Relaxed structures from a DFT study of F on C's site in B4C (Cm)

They can include metastable forms and reference structures, such as a clean host or a free molecule. Learned potentials proposed many of the starting structures, and made any amorphous part.

A periodic cell (B252C62F, charge +2, atomic moments summing to 0.7 μB), relaxed in r2SCAN:
315
Lattice="1.4589 0 13.2618 -10.6971 -8.391 -4.4211 10.6971 -8.391 4.4211" pbc="T T T"
B -8.394 -9.307 -3.083
B -8.316 -7.507 -3.065
B -5.56 -9.838 -2.202
B -5.306 -6.899 -2.141
B -7.141 -8.764 -1.841
B -4.548 -11.155 -1.608
B -8.945 -8.408 -1.596
B -4.453 -5.529 -1.622
B -6.342 -11.256 -1.497
B -6.269 -5.571 -1.49
F -4.864 -8.084 -1.243
B -2.22 -11.186 -0.856
B -2.183 -5.565 -0.843
C -7.799 -8.448 -0.463
C -3.567 -11.168 -0.351
C -3.521 -5.568 -0.329
C -2.644 -13.975 -0.032
B 0.002 -11.187 0
C -2.601 -8.365 -0.003
C -2.642 -2.786 -0.026
B -4.274 -8.316 0.101
B -7.796 -7.078 0.434
B 0.87 -15.333 0.512
B 0.873 -12.622 0.523
B -3.509 -12.539 0.519
B -7.838 -9.753 0.471
B -3.489 -9.823 0.523
B 0.879 -9.754 0.524
B 0.873 -7.038 0.525
B -3.494 -4.21 0.531
B 0.867 -4.168 0.522
B 0.827 -1.464 0.514
B -3.451 -6.892 0.572
B -1.994 -14.872 1.336
B -1.996 -13.073 1.338
B -6.363 -10.286 1.32
B 2.388 -10.293 1.345
B -1.979 -9.284 1.35
B -6.35 -6.494 1.324
B 2.38 -6.506 1.345
B 2.364 -4.718 1.339
B -1.99 -3.688 1.349
B -2.005 -1.891 1.34
B -0.569 -15.86 1.429
B -0.571 -12.095 1.43
B 2.383 -12.097 1.35
B -0.564 -10.279 1.434
B -4.952 -9.283 1.403
B -1.968 -7.477 1.367
B -4.929 -7.449 1.442
B -0.559 -6.502 1.44
B -0.573 -4.688 1.433
B -0.592 -0.907 1.425
B -7.794 -9.758 2.245
B -7.783 -7.039 2.23
B 0.946 -15.352 2.273
B -3.433 -12.555 2.268
B 0.943 -12.612 2.271
B 5.331 -12.538 2.274
B -3.429 -9.803 2.268
B 0.95 -9.769 2.274
B 5.323 -9.806 2.27
B -3.409 -6.951 2.299
B 0.947 -7.023 2.276
B 5.32 -6.967 2.27
B -3.427 -4.209 2.279
B 0.94 -4.181 2.271
B 5.312 -4.228 2.273
B 0.884 -1.442 2.277
B -2.553 -13.977 2.785
B 1.823 -11.192 2.792
B -2.546 -8.385 2.798
B 6.197 -8.386 2.787
B 1.819 -5.602 2.793
B -2.556 -2.788 2.793
B 0.024 -11.19 2.904
B -4.349 -8.381 2.899
B 4.399 -8.39 2.903
B 0.024 -5.598 2.907
C 1.078 -13.991 3.093
C -3.305 -11.177 3.091
C 5.45 -11.176 3.101
C -7.665 -8.394 3.079
C 1.075 -8.396 3.099
C -3.298 -5.58 3.111
C 5.446 -5.59 3.098
C 1.064 -2.806 3.094
B -0.262 -13.968 3.591
B -4.645 -11.193 3.576
B 4.108 -11.167 3.585
B -9.011 -8.384 3.554
B -0.264 -8.394 3.585
B 8.484 -8.385 3.562
B -4.643 -5.578 3.585
B 4.106 -5.619 3.59
B -0.274 -2.819 3.594
C -1.607 -13.979 4.076
C -5.985 -11.186 4.073
C 2.768 -11.192 4.082
C -1.605 -8.391 4.088
C 7.149 -8.384 4.076
C -5.987 -5.597 4.073
C 2.765 -5.601 4.083
C -1.613 -2.796 4.085
B 1.971 -14.008 4.399
C 3.705 -13.991 4.388
B -2.434 -11.183 4.415
C -0.7 -11.187 4.395
B 6.32 -11.178 4.422
B -6.806 -8.389 4.409
C -5.073 -8.388 4.389
B 1.944 -8.396 4.42
C 3.677 -8.394 4.396
B -2.428 -5.589 4.428
C -0.697 -5.594 4.4
B 6.322 -5.589 4.416
B 1.939 -2.8 4.417
C 3.664 -2.82 4.395
B -1.563 -12.62 4.943
B 2.825 -12.557 4.934
B -5.934 -9.826 4.934
B -1.557 -9.752 4.945
B 2.816 -9.831 4.947
B 7.189 -9.741 4.943
B -5.934 -6.952 4.938
B -1.557 -7.029 4.949
B 2.815 -6.962 4.947
B 7.197 -7.025 4.939
B 2.809 -4.242 4.944
B -1.56 -4.156 4.95
B -0.041 -15.885 5.745
B 1.408 -14.933 5.806
B 1.382 -13.101 5.833
B 4.335 -13.084 5.76
B -3.008 -12.093 5.849
B -0.048 -12.098 5.761
B -3.003 -10.276 5.849
B -0.048 -10.293 5.764
B -7.377 -9.295 5.844
B -4.423 -9.289 5.757
B 4.325 -9.292 5.766
B -7.38 -7.478 5.846
B -4.424 -7.487 5.759
B 4.326 -7.492 5.766
B -0.047 -6.492 5.767
B 5.751 -6.501 5.849
B -0.049 -4.689 5.767
B 5.749 -4.684 5.849
B 1.373 -3.699 5.85
B 4.328 -3.702 5.76
B 1.388 -1.872 5.828
B -0.047 -0.9 5.752
B 5.753 -12.091 5.855
B 5.747 -10.275 5.854
B 1.373 -9.304 5.853
B 1.372 -7.486 5.853
B -3.001 -6.501 5.855
B -3.003 -4.684 5.858
B -1.491 -12.609 6.692
B 2.893 -12.575 6.681
B -5.862 -9.81 6.68
B -1.485 -9.767 6.693
B 2.888 -9.82 6.695
B 7.262 -9.757 6.694
B -5.861 -6.967 6.688
B -1.485 -7.012 6.695
B 2.888 -6.971 6.694
B 7.269 -7.011 6.689
B -1.486 -4.167 6.697
B 2.892 -4.218 6.688
B 3.77 -13.997 7.195
B -0.612 -11.19 7.212
B -4.987 -8.387 7.202
B 3.763 -8.394 7.214
B -0.608 -5.59 7.213
B 3.771 -2.792 7.196
B 1.976 -14.006 7.298
B -2.414 -11.182 7.32
B 6.344 -11.182 7.326
B -6.778 -8.392 7.312
B 1.964 -8.396 7.324
B 10.672 -8.394 7.323
B -2.403 -5.592 7.323
B 6.346 -5.591 7.32
B 1.975 -2.787 7.309
C -1.358 -13.983 7.514
C -5.748 -11.188 7.496
C 3.014 -11.202 7.515
C -1.357 -8.389 7.52
C 7.392 -8.382 7.517
C -5.72 -5.606 7.534
C 3.019 -5.592 7.514
C -1.357 -2.791 7.518
B 1.672 -11.185 7.994
B -2.703 -8.398 7.973
B 6.048 -8.39 7.994
B 1.678 -5.592 7.991
C 0.332 -11.181 8.503
C -4.042 -8.395 8.505
C 4.712 -8.395 8.503
C 0.341 -5.59 8.502
B -0.493 -13.979 8.836
C 1.245 -13.989 8.802
B -4.901 -11.206 8.809
C -3.157 -11.168 8.816
B 3.885 -11.196 8.838
C 5.619 -11.19 8.816
B -9.232 -8.388 8.829
C -7.497 -8.389 8.81
B -0.493 -8.384 8.845
C 1.24 -8.394 8.817
B 8.254 -8.387 8.842
C 9.981 -8.391 8.813
C -3.118 -5.594 8.819
B 3.888 -5.596 8.835
C 5.622 -5.593 8.811
B -0.481 -2.784 8.833
C 1.252 -2.785 8.806
B -4.857 -5.615 8.854
B -4.016 -9.762 9.331
B 0.382 -15.416 9.357
B -4.009 -12.619 9.363
B 4.76 -12.629 9.364
B 0.386 -12.545 9.358
B 0.369 -9.826 9.37
B 4.757 -9.755 9.365
B 9.132 -9.827 9.365
B -3.95 -7.041 9.371
B 0.395 -6.951 9.362
B 4.764 -7.031 9.361
B 9.136 -6.949 9.361
B -3.992 -4.158 9.366
B 0.39 -4.224 9.356
B 4.758 -4.159 9.356
B 0.394 -1.349 9.357
B 1.892 -14.882 10.178
B 1.894 -13.083 10.177
B -2.5 -12.051 10.194
B 6.271 -12.09 10.185
B 6.269 -10.288 10.185
B -2.533 -10.239 10.21
B 1.887 -9.298 10.185
B 1.9 -7.496 10.181
B -2.439 -6.455 10.175
B 6.273 -6.492 10.182
B -2.47 -4.661 10.177
B 6.269 -4.692 10.178
B 1.898 -3.692 10.174
B 1.899 -1.891 10.178
B -1.063 -14.885 10.271
B -1.065 -13.057 10.272
B 3.318 -12.103 10.275
B -5.504 -10.337 10.268
B 3.312 -10.286 10.273
B -1.078 -9.276 10.288
B 7.693 -9.298 10.275
B -1.041 -7.466 10.279
B 7.696 -7.478 10.274
B -5.386 -6.546 10.332
B 3.32 -6.506 10.269
B 3.315 -4.688 10.267
B -1.049 -3.687 10.263
B -1.051 -1.875 10.268
B 0.456 -15.4 11.108
B 0.457 -12.555 11.109
B 4.838 -12.615 11.118
B 0.447 -9.809 11.119
B 4.831 -9.767 11.113
B 9.215 -9.81 11.111
B 0.474 -6.961 11.111
B 4.837 -7.018 11.11
B 9.22 -6.965 11.107
B 0.463 -4.213 11.105
B 4.829 -4.179 11.101
B 0.464 -1.366 11.108
B 1.33 -13.98 11.624
B 5.708 -11.19 11.631
B 1.34 -8.391 11.632
B 10.095 -8.387 11.621
B 5.709 -5.593 11.627
B 1.331 -2.794 11.621
B -0.466 -13.977 11.74
B 3.913 -11.191 11.746
B 8.296 -8.387 11.742
B 3.912 -5.599 11.741
B -0.462 -2.788 11.74
B -0.449 -8.373 11.751
C 0.585 -11.185 11.945
C 4.965 -8.392 11.937
C 0.608 -5.589 11.931
B 3.623 -13.966 12.392
B 7.995 -11.183 12.41
B 3.624 -8.394 12.414
B 7.995 -5.598 12.404
B 3.598 -2.82 12.367
C 2.289 -13.983 12.915
C 6.656 -11.195 12.923
C 2.285 -8.395 12.922
C 11.046 -8.382 12.911
C 6.658 -5.584 12.924
C 2.277 -2.806 12.919
C 3.194 -11.193 13.238
C 7.569 -8.387 13.233
C 3.189 -5.602 13.235
B 5.834 -8.39 13.257
B 1.461 -5.599 13.261
B 6.708 -9.827 13.784
B 6.705 -6.952 13.784
B 8.218 -9.285 14.601
B 8.215 -7.486 14.603
B 5.268 -13.088 14.714
B 5.265 -9.3 14.692
B 5.263 -7.484 14.692
B 5.23 -3.75 14.688
C 11.293 -8.383 16.359

A periodic cell (B96C23F, charge +3), relaxed in HSE06:
120
Lattice="-4.8622 0 8.8409 -8.7521 -5.594 -0.0004 8.7521 -5.594 0.0004" pbc="T T T"
B -4.39 -8.357 0.015
B 0.008 -5.592 0.002
B -4.392 -2.831 0.018
B 0.83 -9.719 0.516
B 0.878 -7.022 0.531
B 5.224 -6.975 0.544
B -3.461 -6.936 0.512
B -3.467 -4.253 0.515
B 0.883 -4.164 0.532
B 5.223 -4.213 0.543
B 0.824 -1.467 0.517
B -2.011 -9.289 1.343
B -1.961 -7.498 1.343
B -6.461 -4.704 1.349
B -1.963 -3.695 1.343
B -2.007 -1.905 1.339
B -0.596 -10.267 1.427
B -6.466 -6.49 1.351
B -0.557 -6.49 1.445
B 2.379 -6.503 1.366
B -0.551 -4.686 1.443
B 2.383 -4.693 1.364
B -0.602 -0.909 1.43
B 3.795 -7.509 1.479
B -4.901 -7.399 1.527
B -4.904 -3.779 1.528
B 3.791 -3.672 1.48
B 0.884 -9.735 2.283
B -3.383 -7.044 2.261
B 0.946 -7.012 2.281
B 5.327 -6.971 2.294
B 0.952 -4.172 2.283
B 5.323 -4.215 2.292
B -3.385 -4.137 2.26
B 0.877 -1.445 2.284
B -5.425 -5.608 2.473
B -2.517 -8.408 2.818
B 1.829 -5.594 2.808
B -2.515 -2.778 2.818
B -8.816 -5.59 2.913
B -7.084 -5.59 2.861
B 0.037 -5.591 2.916
B -4.329 -8.397 2.965
B -4.328 -2.787 2.966
C 1.087 -8.385 3.103
F -3.05 -5.593 3.089
C 5.442 -5.592 3.108
C 1.088 -2.797 3.101
B -0.241 -8.376 3.618
B 4.102 -5.592 3.611
B -0.239 -2.808 3.619
C -5.857 -5.594 3.95
C -1.592 -8.393 4.102
C 2.761 -5.592 4.102
C -1.59 -2.789 4.103
B -6.783 -8.38 4.416
C -5.058 -8.388 4.413
C -9.485 -5.595 4.408
C -0.678 -5.592 4.416
B 6.304 -5.595 4.441
B -6.784 -2.81 4.418
C -5.06 -2.801 4.412
B -2.345 -5.592 4.532
B -5.875 -6.931 4.873
B -5.875 -4.26 4.874
B -1.564 -9.757 4.96
B -1.539 -7.055 4.974
B 2.821 -6.958 4.954
B 2.821 -4.23 4.956
B -1.537 -4.128 4.976
B -1.564 -1.43 4.965
B -4.426 -9.29 5.783
B -4.418 -7.488 5.753
B -7.355 -7.448 5.821
B -8.8 -6.491 5.762
B -0.031 -6.501 5.779
B -8.799 -4.699 5.757
B -0.03 -4.688 5.777
B -7.357 -3.735 5.827
B -4.42 -3.704 5.758
B -4.424 -1.902 5.777
B -3.004 -10.275 5.871
B 1.386 -7.502 5.851
B -3.002 -6.507 5.861
B -3.001 -4.674 5.86
B 1.385 -3.68 5.855
B -3.006 -0.906 5.876
B -1.478 -9.764 6.701
B -1.473 -7.019 6.714
B 2.888 -6.976 6.698
B -5.846 -6.945 6.663
B -5.848 -4.239 6.664
B -1.471 -4.166 6.716
B 2.887 -4.207 6.7
B -1.479 -1.416 6.705
B -4.991 -8.372 7.209
B -9.351 -5.59 7.213
B -0.601 -5.592 7.223
B -4.991 -2.811 7.208
B -6.78 -8.361 7.313
B -11.146 -5.589 7.332
B -2.399 -5.592 7.339
B -6.779 -2.819 7.315
C -1.354 -8.402 7.539
C -5.699 -5.592 7.51
C 3.007 -5.593 7.522
C -1.353 -2.782 7.538
B -7.05 -5.593 7.948
B -2.713 -8.377 7.97
B 1.657 -5.598 7.996
B -2.713 -2.805 7.969
C -4.045 -8.376 8.506
C -8.387 -5.594 8.501
C 0.32 -5.595 8.539
C -4.044 -2.809 8.505
C -7.513 -8.371 8.821
C -11.9 -5.594 8.818
C -3.126 -5.594 8.828
B 3.881 -5.593 8.83
C -7.512 -2.819 8.822

A periodic cell (B96C23F, charge +2, net moment 1 μB), relaxed in HSE06:
120
Lattice="-4.8622 0 8.8409 -8.7521 -5.594 -0.0004 8.7521 -5.594 0.0004" pbc="T T T"
B -0.011 -5.596 0.005
B -4.374 -2.822 0.017
B 0.869 -9.736 0.523
B -3.527 -6.964 0.496
B 0.852 -7.033 0.536
B 5.238 -6.963 0.534
B -3.466 -4.248 0.536
B 0.873 -4.169 0.527
B 5.232 -4.228 0.533
B 0.824 -1.458 0.522
B -6.455 -6.507 1.348
B 2.366 -4.729 1.345
B -1.962 -3.664 1.34
B -2 -1.876 1.334
B -0.573 -10.248 1.442
B -2.019 -9.252 1.36
B -5.014 -7.536 1.44
B -2.047 -7.449 1.37
B 2.362 -6.521 1.362
B -6.378 -4.716 1.364
B -0.559 -4.675 1.442
B 3.775 -3.749 1.438
B -0.593 -0.888 1.433
B 3.803 -7.5 1.459
B -0.595 -6.48 1.453
B -4.899 -3.751 1.501
B -3.61 -7.038 2.226
B 0.943 -9.753 2.285
B 0.924 -7.019 2.286
B 5.325 -6.951 2.28
B 0.952 -4.175 2.277
B 5.312 -4.222 2.281
B -3.363 -4.116 2.294
B 0.884 -1.434 2.285
B -5.194 -5.946 2.58
B -2.598 -8.357 2.821
B -7.004 -5.606 2.84
B 1.817 -5.602 2.803
B -2.513 -2.736 2.804
B -4.394 -8.454 2.936
B -8.778 -5.588 2.913
B 0.03 -5.582 2.92
B -4.326 -2.778 2.94
C 1.077 -8.395 3.11
C 5.445 -5.583 3.107
C 1.086 -2.803 3.096
F -2.92 -5.298 3.183
B -0.269 -8.376 3.591
B 4.103 -5.595 3.602
B -0.244 -2.796 3.603
C -5.854 -5.647 3.963
C -1.622 -8.37 4.081
C 2.76 -5.599 4.094
C -1.588 -2.775 4.102
B -2.439 -11.176 4.432
B -6.803 -8.392 4.427
C -5.088 -8.411 4.41
C -9.472 -5.582 4.403
C -0.667 -5.572 4.43
B -6.779 -2.818 4.413
C -5.053 -2.806 4.399
B -2.336 -5.524 4.525
B -5.891 -6.953 4.899
B 2.828 -6.965 4.946
B -5.857 -4.282 4.863
B -1.565 -9.737 4.951
B -1.548 -7.028 4.955
B 2.81 -4.24 4.959
B -1.512 -4.102 5.002
B -1.556 -1.416 4.955
B -4.431 -9.296 5.777
B -7.362 -7.458 5.835
B -4.421 -7.494 5.751
B 1.391 -7.501 5.846
B -8.799 -6.484 5.762
B -3.007 -6.489 5.842
B -0.034 -6.499 5.775
B -8.797 -4.689 5.752
B -0.025 -4.686 5.794
B -7.347 -3.735 5.821
B -4.412 -3.703 5.754
B -4.417 -1.902 5.768
B -3.002 -10.27 5.865
B -2.985 -4.659 5.875
B 1.382 -3.688 5.87
B -3.001 -0.898 5.864
B -1.479 -9.756 6.697
B -5.849 -6.957 6.675
B -1.481 -7.013 6.702
B 2.897 -6.978 6.692
B -5.844 -4.242 6.658
B -1.467 -4.166 6.723
B 2.889 -4.214 6.704
B -1.48 -1.41 6.695
B -4.986 -8.383 7.211
B -9.354 -5.581 7.208
B -0.601 -5.594 7.225
B -4.985 -2.812 7.202
B -6.782 -8.369 7.324
B -11.147 -5.587 7.328
B -2.405 -5.593 7.337
B -6.772 -2.817 7.31
C -1.351 -8.393 7.535
C -5.721 -5.594 7.512
C 3.023 -5.598 7.524
C -1.366 -2.784 7.518
B -2.704 -8.375 7.987
B -7.072 -5.602 7.968
B 1.674 -5.605 7.989
B -2.721 -2.8 7.965
C -4.041 -8.385 8.509
C -8.411 -5.597 8.51
C 0.337 -5.598 8.522
C -4.047 -2.806 8.508
B -4.859 -11.181 8.837
C -7.535 -8.369 8.822
C -11.882 -5.587 8.821
C -3.145 -5.607 8.824
C -7.501 -2.812 8.818
B -0.518 -2.812 8.826

A periodic cell (B96C23F, charge +1), relaxed in HSE06:
120
Lattice="-4.8622 0 8.8409 -8.7521 -5.594 -0.0004 8.7521 -5.594 0.0004" pbc="T T T"
B -4.368 -8.376 0.009
B -0.024 -5.591 0.006
C -2.678 -2.82 0
B -0.012 -0.011 0.004
B 0.831 -9.749 0.523
B 0.864 -7.021 0.522
B -3.474 -6.944 0.531
B 5.233 -6.942 0.525
B -3.586 -4.22 0.539
B 5.241 -4.231 0.526
B 0.839 -4.148 0.533
B 0.872 -1.439 0.527
B -2 -9.341 1.333
B -1.962 -7.554 1.317
B -6.375 -6.477 1.34
B 2.36 -6.449 1.325
B -6.424 -4.67 1.319
B 2.356 -4.664 1.348
B -0.58 -10.305 1.439
B 3.772 -7.404 1.397
B -0.567 -6.513 1.442
B -2.082 -3.748 1.397
B 3.804 -3.685 1.448
B -5.057 -3.596 1.384
B -2.023 -1.94 1.36
B -4.926 -7.443 1.467
B -0.609 -4.699 1.456
B -0.575 -0.931 1.453
B 0.923 -9.763 2.276
B -3.363 -7.097 2.269
B 0.952 -7.009 2.268
B 5.298 -6.95 2.271
B 0.921 -4.163 2.283
B 5.318 -4.244 2.271
B -3.701 -4.147 2.287
B 0.958 -1.421 2.279
B -2.517 -8.474 2.789
B -6.92 -5.576 2.786
B 1.816 -5.58 2.792
B -2.633 -2.818 2.814
B -4.332 -8.406 2.928
B -8.724 -5.598 2.921
B 0.035 -5.602 2.919
B -4.435 -2.699 2.897
C 1.088 -8.38 3.091
F -2.738 -6 3.147
C 5.447 -5.599 3.108
B -4.765 -5.106 3.117
C 1.071 -2.788 3.108
B -0.25 -8.407 3.572
B 4.103 -5.598 3.595
B -0.286 -2.792 3.56
C -5.847 -5.565 4.007
C -1.587 -8.416 4.091
C 2.759 -5.588 4.087
C -1.634 -2.81 4.07
B -6.792 -8.373 4.415
C -5.06 -8.386 4.395
B 1.931 -8.384 4.432
C -9.458 -5.608 4.403
C -0.648 -5.617 4.438
C -5.111 -2.754 4.401
B -2.432 -0.013 4.427
B -2.312 -5.677 4.512
B -5.873 -6.921 4.895
B -5.915 -4.22 4.923
B -1.542 -4.157 4.942
B 2.823 -4.222 4.941
B -1.552 -9.774 4.951
B -1.503 -7.096 5.008
B 2.798 -6.943 4.963
B -1.565 -1.45 4.95
B -4.411 -7.5 5.749
B -4.43 -3.687 5.75
B -4.421 -9.296 5.764
B -7.351 -7.457 5.83
B -8.801 -6.505 5.763
B -0.029 -6.507 5.806
B -8.801 -4.71 5.766
B -3.01 -4.694 5.815
B -0.035 -4.694 5.77
B -7.375 -3.717 5.85
B -4.434 -1.892 5.768
B -2.997 -10.284 5.856
B 1.377 -7.49 5.879
B -2.987 -6.527 5.863
B 1.387 -3.686 5.851
B -3.005 -0.908 5.863
B -1.483 -9.773 6.695
B -5.845 -6.953 6.67
B -1.476 -7.019 6.722
B 2.886 -6.969 6.708
B -5.855 -4.224 6.682
B -1.486 -4.171 6.692
B 2.897 -4.213 6.689
B -1.488 -1.429 6.698
B -4.98 -8.383 7.201
B -9.363 -5.603 7.215
B -0.611 -5.588 7.222
B -4.986 -2.798 7.21
B -6.769 -8.378 7.31
B -11.16 -5.595 7.328
B -2.419 -5.588 7.323
B -6.785 -2.816 7.339
C -1.37 -8.394 7.512
C -5.741 -5.593 7.514
C 3.017 -5.589 7.521
C -1.359 -2.798 7.531
B -2.713 -8.401 7.996
B -7.089 -5.567 7.99
B 1.671 -5.581 7.988
B -2.706 -2.799 8.006
C -4.052 -8.387 8.507
C -8.428 -5.58 8.524
C 0.333 -5.581 8.505
C -4.049 -2.797 8.506
C -7.5 -8.39 8.809
B -0.517 -8.355 8.825
C -11.898 -5.595 8.814
C -3.159 -5.576 8.815

A periodic cell (B96C23F, net moment 1 μB), relaxed in HSE06:
120
Lattice="-4.8622 0 8.8409 -8.7521 -5.594 -0.0004 8.7521 -5.594 0.0004" pbc="T T T"
B -0.031 -5.594 0.015
B 8.704 -5.594 0.008
B 0.819 -9.751 0.524
B -3.568 -6.953 0.521
B 0.838 -7.029 0.536
B 5.23 -6.962 0.543
B -3.57 -4.233 0.519
B 0.836 -4.157 0.536
B 5.233 -4.224 0.543
B 0.822 -1.435 0.522
B -6.427 -6.5 1.304
B 2.348 -6.485 1.334
B -6.427 -4.688 1.303
B 2.348 -4.702 1.333
B -2.035 -9.25 1.375
B -5.043 -7.534 1.38
B 3.768 -7.452 1.41
B -2.074 -7.445 1.38
B -2.076 -3.744 1.379
B 3.769 -3.732 1.414
B -5.045 -3.649 1.375
B -2.036 -1.941 1.372
B -0.605 -10.27 1.455
B -0.6 -6.492 1.461
B -0.601 -4.691 1.458
B -0.604 -0.915 1.456
B 0.932 -9.769 2.278
B -3.68 -6.976 2.257
B 0.931 -7.016 2.283
B 5.287 -6.978 2.287
B -3.683 -4.213 2.255
B 0.93 -4.167 2.284
B 5.289 -4.208 2.287
B 0.933 -1.417 2.276
B -2.631 -8.339 2.818
B -6.892 -5.592 2.78
B 1.821 -5.591 2.792
B -2.633 -2.848 2.817
B -4.423 -8.417 2.905
B -8.724 -5.594 2.919
B -4.425 -2.77 2.902
B -4.583 -5.589 2.998
B 0.06 -5.592 2.951
C 1.066 -8.393 3.105
C 5.438 -5.593 3.097
C 1.066 -2.791 3.105
F -2.425 -5.589 3.208
B -0.288 -8.387 3.557
B 4.101 -5.593 3.594
B -0.288 -2.8 3.557
C -5.785 -5.594 3.976
C -1.626 -8.372 4.083
C 2.758 -5.592 4.094
C -1.626 -2.815 4.082
B -6.813 -8.376 4.428
C -5.102 -8.397 4.397
C -9.458 -5.593 4.398
B 6.319 -5.595 4.412
B -6.812 -2.812 4.427
C -5.1 -2.787 4.396
B -2.216 -5.593 4.541
C -0.558 -5.591 4.515
B -1.567 -9.748 4.939
B -5.885 -6.925 4.891
B -5.881 -4.262 4.889
B -1.564 -1.44 4.937
B -1.479 -7.063 5.016
B 2.806 -6.961 4.956
B 2.807 -4.225 4.955
B -1.476 -4.124 5.018
B -4.413 -7.49 5.745
B -4.412 -3.698 5.748
B -3.01 -10.279 5.84
B -4.433 -9.288 5.764
B -7.36 -7.45 5.836
B -8.812 -6.492 5.761
B -2.973 -6.506 5.84
B 0 -6.505 5.84
B -8.812 -4.697 5.76
B -2.972 -4.679 5.84
B 0.001 -4.682 5.839
B -7.36 -3.735 5.836
B -4.432 -1.902 5.762
B -3.009 -0.907 5.842
B 1.392 -7.508 5.881
B 1.392 -3.675 5.885
B -1.502 -9.764 6.688
B -1.47 -7.015 6.728
B 2.892 -6.98 6.702
B -5.849 -6.949 6.673
B -5.848 -4.236 6.671
B -1.469 -4.17 6.73
B 2.894 -4.205 6.7
B -1.501 -1.423 6.685
B -4.983 -8.375 7.204
B -9.387 -5.593 7.203
B -4.984 -2.809 7.204
B -6.778 -8.362 7.33
B -11.186 -5.594 7.312
B -2.413 -5.592 7.333
B -0.598 -5.591 7.261
B -6.778 -2.825 7.329
C -1.378 -8.394 7.516
C -5.752 -5.592 7.525
C 2.996 -5.592 7.513
C -1.376 -2.792 7.519
B -2.717 -8.393 8.012
B -7.107 -5.592 7.99
B 1.658 -5.593 8
B -2.717 -2.791 8.011
C -4.06 -8.386 8.512
C -8.455 -5.593 8.5
C 0.338 -5.592 8.55
C -4.059 -2.8 8.511
C -7.532 -8.364 8.834
B -0.51 -8.373 8.825
C -11.933 -5.592 8.802
C -3.166 -5.592 8.82
C -7.53 -2.819 8.834
B -0.51 -2.812 8.828

A periodic cell (B96C23F, charge -1), relaxed in HSE06:
120
Lattice="-4.8622 0 8.8409 -8.7521 -5.594 -0.0004 8.7521 -5.594 0.0004" pbc="T T T"
B -0.043 -5.594 0.013
B 8.704 -5.594 0.014
B 0.82 -9.755 0.53
B 0.828 -7.03 0.533
B 5.231 -6.953 0.536
B -3.584 -4.228 0.549
B 0.826 -4.156 0.533
B 5.234 -4.232 0.537
B 0.823 -1.431 0.528
B -3.583 -6.959 0.552
B -6.418 -6.508 1.308
B 2.34 -6.479 1.319
B -6.419 -4.682 1.306
B 2.341 -4.709 1.318
B -2.04 -9.25 1.377
B -5.051 -7.571 1.38
B -2.097 -7.444 1.396
B 3.764 -7.427 1.392
B 3.765 -3.758 1.396
B -2.097 -3.743 1.393
B -5.053 -3.615 1.373
B -2.041 -1.939 1.373
B -0.605 -10.271 1.461
B -0.609 -6.496 1.461
B -0.609 -4.688 1.457
B -0.605 -0.913 1.461
B 0.938 -9.773 2.282
B -3.741 -6.995 2.312
B 0.928 -7.016 2.278
B 5.279 -6.968 2.281
B -3.743 -4.195 2.304
B 0.927 -4.167 2.279
B 5.281 -4.219 2.281
B 0.939 -1.413 2.28
B -2.656 -8.344 2.819
B -6.857 -5.592 2.786
B 1.821 -5.591 2.784
B -2.657 -2.843 2.816
B -4.442 -8.451 2.886
B -8.71 -5.594 2.925
B -4.442 -2.738 2.885
B -4.41 -5.594 3.014
B 0.068 -5.592 2.951
C 1.062 -8.39 3.105
C 5.442 -5.594 3.1
C 1.062 -2.794 3.106
F -2.328 -5.572 3.187
B -0.296 -8.39 3.548
B -0.297 -2.798 3.547
B 4.102 -5.592 3.585
C -5.742 -5.594 3.969
C -1.631 -8.377 4.08
C 2.759 -5.592 4.089
C -1.632 -2.81 4.08
B -6.814 -8.377 4.43
C -5.11 -8.41 4.39
C -9.453 -5.593 4.403
B 6.322 -5.595 4.413
B -6.813 -2.811 4.428
C -5.107 -2.775 4.389
B -2.199 -5.591 4.52
C -0.538 -5.592 4.523
B -1.564 -9.749 4.942
B -5.876 -6.917 4.878
B -5.872 -4.269 4.876
B -1.562 -1.439 4.939
B -1.475 -7.064 5.012
B 2.803 -6.96 4.955
B 2.803 -4.226 4.955
B -1.47 -4.122 5.016
B -4.413 -7.494 5.736
B -4.412 -3.694 5.741
B -3.009 -10.28 5.841
B -4.434 -9.29 5.76
B -7.356 -7.45 5.835
B -8.81 -6.493 5.767
B -2.972 -6.506 5.82
B 0.002 -6.506 5.842
B -8.81 -4.697 5.767
B -2.97 -4.678 5.822
B 0.003 -4.681 5.843
B -7.356 -3.735 5.834
B -4.433 -1.899 5.759
B -3.008 -0.906 5.842
B 1.393 -7.507 5.884
B 1.394 -3.676 5.889
B -1.502 -9.765 6.69
B -5.848 -6.95 6.668
B -1.473 -7.014 6.722
B 2.893 -6.979 6.702
B -5.848 -4.235 6.666
B -1.471 -4.171 6.724
B 2.895 -4.206 6.701
B -1.5 -1.423 6.688
B -4.981 -8.376 7.2
B -9.386 -5.594 7.213
B -4.982 -2.808 7.201
B -6.777 -8.362 7.333
B -11.187 -5.594 7.315
B -2.418 -5.592 7.321
B -0.602 -5.591 7.258
B -6.778 -2.824 7.331
C -1.38 -8.39 7.513
C -5.768 -5.592 7.524
C 3.002 -5.592 7.514
C -1.379 -2.796 7.517
B -2.713 -8.397 8.026
B -7.119 -5.592 8.014
B 1.663 -5.591 7.992
B -2.714 -2.788 8.023
C -4.061 -8.39 8.512
C -8.467 -5.593 8.521
C 0.344 -5.591 8.535
C -4.061 -2.796 8.511
C -7.536 -8.367 8.839
B -0.512 -8.366 8.826
C -11.932 -5.592 8.807
C -3.178 -5.592 8.811
C -7.533 -2.816 8.838
B -0.512 -2.82 8.83
